Relaxed structures from a DFT study of SiHI3 adsorbed on Si-terminated ZrSi2(021) (axes c < a < b)

They can include metastable forms and reference structures, such as a clean host or a free molecule. Learned potentials proposed many of the starting structures, and made any amorphous part.

A slab (HI3Si37Zr18), relaxed in rev-vdW-DF2 with the first 30 atoms held:
59
Lattice="9.9472 0 0 -3.7619 9.2084 0 0 0 27.5" pbc="T T F"
Si 2.498 0.55 6
Si 4.559 3.619 6
Si 6.621 6.689 6
Si 7.399 1.712 6.352
Si -0.487 4.781 6.352
Si 1.575 7.851 6.352
Zr 9.669 0.187 7.045
Zr 1.783 3.256 7.045
Zr 3.845 6.326 7.045
Zr 4.782 1.242 7.301
Zr 6.844 4.311 7.301
Zr -1.041 7.381 7.301
Si -0.833 2.787 7.993
Si 1.229 5.856 7.993
Si 3.291 8.926 7.993
Si 2.007 0.879 8.345
Si 4.068 3.949 8.345
Si 6.13 7.018 8.345
Si 5.917 2.707 9.291
Si -1.969 5.777 9.291
Si 0.093 8.846 9.291
Si 8.756 0.8 9.642
Si 0.871 3.869 9.642
Si 2.932 6.939 9.642
Zr 3.141 2.345 10.335
Zr 5.202 5.414 10.335
Zr -2.683 8.484 10.335
Zr 6.14 0.33 10.591
Zr 8.202 3.4 10.591
Zr 0.316 6.469 10.591
Si 0.514 1.881 11.28
Si 2.575 4.952 11.281
Si 4.639 8.021 11.28
Si 5.395 3.057 11.662
Si -2.489 6.128 11.664
Si -0.43 9.195 11.664
Si 7.223 1.83 12.595
Si -0.66 4.896 12.594
Si 1.403 7.968 12.594
Si 2.254 2.937 13.008
Si 4.319 6.011 13.009
Si -3.566 9.077 12.996
Zr 4.559 1.395 13.638
Zr 6.618 4.461 13.638
Zr -1.262 7.529 13.647
Zr -0.397 2.49 13.872
Zr 1.664 5.564 13.89
Zr 3.73 8.634 13.872
Si 1.81 0.997 14.525
Si 3.901 4.061 14.497
Si 5.947 7.156 14.526
Si 7.023 1.964 14.934
Si -0.884 5.029 14.93
Si 1.196 8.125 14.93
H 1.794 5.483 16.119
Si 1.927 5.381 17.616
I 1.809 3.003 18.171
I 4.088 6.374 18.189
I 0.035 6.654 18.537

A slab (HI3Si37Zr18), relaxed in rev-vdW-DF2 with the first 30 atoms held:
59
Lattice="9.9472 0 0 -3.7619 9.2084 0 0 0 27.5" pbc="T T F"
Si 2.498 0.55 6
Si 4.559 3.619 6
Si 6.621 6.689 6
Si 7.399 1.712 6.352
Si -0.487 4.781 6.352
Si 1.575 7.851 6.352
Zr 9.669 0.187 7.045
Zr 1.783 3.256 7.045
Zr 3.845 6.326 7.045
Zr 4.782 1.242 7.301
Zr 6.844 4.311 7.301
Zr -1.041 7.381 7.301
Si -0.833 2.787 7.993
Si 1.229 5.856 7.993
Si 3.291 8.926 7.993
Si 2.007 0.879 8.345
Si 4.068 3.949 8.345
Si 6.13 7.018 8.345
Si 5.917 2.707 9.291
Si -1.969 5.777 9.291
Si 0.093 8.846 9.291
Si 8.756 0.8 9.642
Si 0.871 3.869 9.642
Si 2.932 6.939 9.642
Zr 3.141 2.345 10.335
Zr 5.202 5.414 10.335
Zr -2.683 8.484 10.335
Zr 6.14 0.33 10.591
Zr 8.202 3.4 10.591
Zr 0.316 6.469 10.591
Si 0.51 1.881 11.289
Si 2.575 4.955 11.289
Si 4.634 8.023 11.261
Si 5.398 3.054 11.667
Si -2.472 6.114 11.651
Si -0.424 9.195 11.667
Si 7.233 1.833 12.607
Si -0.632 4.879 12.586
Si 1.4 7.958 12.608
Si 2.245 2.946 13.032
Si 4.32 6.059 12.971
Si -3.613 9.057 12.971
Zr 6.627 4.467 13.644
Zr -1.267 7.523 13.644
Zr 4.558 1.393 13.655
Zr -0.387 2.485 13.923
Zr 1.676 5.557 13.923
Zr 3.721 8.637 13.852
Si 1.825 0.91 14.382
Si 3.972 4.105 14.382
Si 5.926 7.155 14.543
Si 6.981 1.969 14.947
Si -0.899 5.058 14.909
Si 1.179 8.14 14.947
I 3.953 1.799 17.078
I -0.228 2.137 17.121
I 2.059 5.542 17.12
Si 1.958 3.14 17.848
H 1.962 3.137 19.341

A slab (HI3Si37Zr18), relaxed in rev-vdW-DF2 with the first 30 atoms held:
59
Lattice="9.9472 0 0 -3.7619 9.2084 0 0 0 27.5" pbc="T T F"
Si 2.498 0.55 6
Si 4.559 3.619 6
Si 6.621 6.689 6
Si 7.399 1.712 6.352
Si -0.487 4.781 6.352
Si 1.575 7.851 6.352
Zr 9.669 0.187 7.045
Zr 1.783 3.256 7.045
Zr 3.845 6.326 7.045
Zr 4.782 1.242 7.301
Zr 6.844 4.311 7.301
Zr -1.041 7.381 7.301
Si -0.833 2.787 7.993
Si 1.229 5.856 7.993
Si 3.291 8.926 7.993
Si 2.007 0.879 8.345
Si 4.068 3.949 8.345
Si 6.13 7.018 8.345
Si 5.917 2.707 9.291
Si -1.969 5.777 9.291
Si 0.093 8.846 9.291
Si 8.756 0.8 9.642
Si 0.871 3.869 9.642
Si 2.932 6.939 9.642
Zr 3.141 2.345 10.335
Zr 5.202 5.414 10.335
Zr -2.683 8.484 10.335
Zr 6.14 0.33 10.591
Zr 8.202 3.4 10.591
Zr 0.316 6.469 10.591
Si 0.515 1.902 11.288
Si 2.569 4.947 11.267
Si 4.625 8.021 11.266
Si -2.447 6.095 11.641
Si -0.402 9.183 11.642
Si 5.425 3.026 11.665
Si 7.296 1.798 12.609
Si -0.615 4.867 12.558
Si 1.431 7.953 12.582
Si 2.268 2.929 13.023
Si 4.287 5.95 13.004
Si -3.548 9.127 12.998
Zr 4.536 1.375 13.637
Zr 6.643 4.43 13.606
Zr -1.22 7.533 13.6
Zr -0.389 2.498 13.946
Zr 1.673 5.557 13.859
Zr 3.745 8.616 13.86
Si 6.08 7.034 14.258
Si 1.869 0.996 14.523
Si 3.88 4.044 14.561
Si -0.836 5.071 14.905
Si 1.191 8.085 14.922
Si 6.837 1.903 14.984
H -0.356 2.452 16.276
I 5.059 7.78 16.462
Si 8.121 2.631 16.745
I -1.98 4.935 17.798
I 7.874 1.221 18.808

A slab (HI3Si37Zr18), relaxed in rev-vdW-DF2 with the first 30 atoms held:
59
Lattice="9.9472 0 0 -3.7619 9.2084 0 0 0 27.5" pbc="T T F"
Si 2.498 0.55 6
Si 4.559 3.619 6
Si 6.621 6.689 6
Si 7.399 1.712 6.352
Si -0.487 4.781 6.352
Si 1.575 7.851 6.352
Zr 9.669 0.187 7.045
Zr 1.783 3.256 7.045
Zr 3.845 6.326 7.045
Zr 4.782 1.242 7.301
Zr 6.844 4.311 7.301
Zr -1.041 7.381 7.301
Si -0.833 2.787 7.993
Si 1.229 5.856 7.993
Si 3.291 8.926 7.993
Si 2.007 0.879 8.345
Si 4.068 3.949 8.345
Si 6.13 7.018 8.345
Si 5.917 2.707 9.291
Si -1.969 5.777 9.291
Si 0.093 8.846 9.291
Si 8.756 0.8 9.642
Si 0.871 3.869 9.642
Si 2.932 6.939 9.642
Zr 3.141 2.345 10.335
Zr 5.202 5.414 10.335
Zr -2.683 8.484 10.335
Zr 6.14 0.33 10.591
Zr 8.202 3.4 10.591
Zr 0.316 6.469 10.591
Si 0.513 1.883 11.273
Si 2.57 4.949 11.294
Si 4.637 8.027 11.294
Si 5.401 3.043 11.654
Si -2.474 6.127 11.654
Si -0.411 9.185 11.655
Si 7.234 1.808 12.595
Si -0.638 4.897 12.595
Si 1.427 7.95 12.592
Si 2.243 2.928 13.013
Si 4.3 6.02 12.992
Si -3.562 9.094 13.013
Zr 4.568 1.385 13.641
Zr 6.619 4.463 13.601
Zr -1.255 7.525 13.641
Zr -0.399 2.495 13.857
Zr 1.672 5.557 13.946
Zr 3.735 8.628 13.946
Si 3.943 4.039 14.418
Si 5.999 7.1 14.418
Si 1.807 1.013 14.556
Si 7.005 2.015 14.925
Si -0.916 5.03 14.925
Si 1.155 8.133 14.914
H 4.988 5.559 16.7
I 1.769 5.247 17.153
I 4.058 8.656 17.153
Si 4.037 6.197 17.665
I 4.652 5.784 20.002

A slab (HI3Si37Zr18), relaxed in rev-vdW-DF2 with the first 30 atoms held:
59
Lattice="9.9472 0 0 -3.7619 9.2084 0 0 0 27.5" pbc="T T F"
Si 2.498 0.55 6
Si 4.559 3.619 6
Si 6.621 6.689 6
Si 7.399 1.712 6.352
Si -0.487 4.781 6.352
Si 1.575 7.851 6.352
Zr 9.669 0.187 7.045
Zr 1.783 3.256 7.045
Zr 3.845 6.326 7.045
Zr 4.782 1.242 7.301
Zr 6.844 4.311 7.301
Zr -1.041 7.381 7.301
Si -0.833 2.787 7.993
Si 1.229 5.856 7.993
Si 3.291 8.926 7.993
Si 2.007 0.879 8.345
Si 4.068 3.949 8.345
Si 6.13 7.018 8.345
Si 5.917 2.707 9.291
Si -1.969 5.777 9.291
Si 0.093 8.846 9.291
Si 8.756 0.8 9.642
Si 0.871 3.869 9.642
Si 2.932 6.939 9.642
Zr 3.141 2.345 10.335
Zr 5.202 5.414 10.335
Zr -2.683 8.484 10.335
Zr 6.14 0.33 10.591
Zr 8.202 3.4 10.591
Zr 0.316 6.469 10.591
Si 0.508 1.888 11.256
Si 2.58 4.957 11.27
Si 4.626 8.011 11.261
Si 5.41 3.042 11.683
Si -2.48 6.109 11.656
Si -0.383 9.186 11.67
Si 7.255 1.812 12.576
Si -0.636 4.885 12.58
Si 1.425 7.949 12.592
Si 2.299 2.983 13.036
Si 4.343 6.005 12.996
Si -3.602 9.026 12.969
Zr 6.638 4.463 13.643
Zr -1.232 7.481 13.626
Zr 4.598 1.384 13.722
Zr -0.383 2.468 13.825
Zr 3.745 8.631 13.845
Zr 1.694 5.55 13.871
Si 1.911 0.898 14.288
Si 3.95 4.116 14.542
Si 5.952 7.116 14.531
Si -0.839 5.018 14.921
Si 1.23 8.068 14.935
Si 7.143 1.931 14.989
I 0.664 1.522 16.495
Si 6.645 2.309 17.233
I 4.221 1.674 17.281
I 6.887 4.664 17.979
H 7.306 1.471 18.283
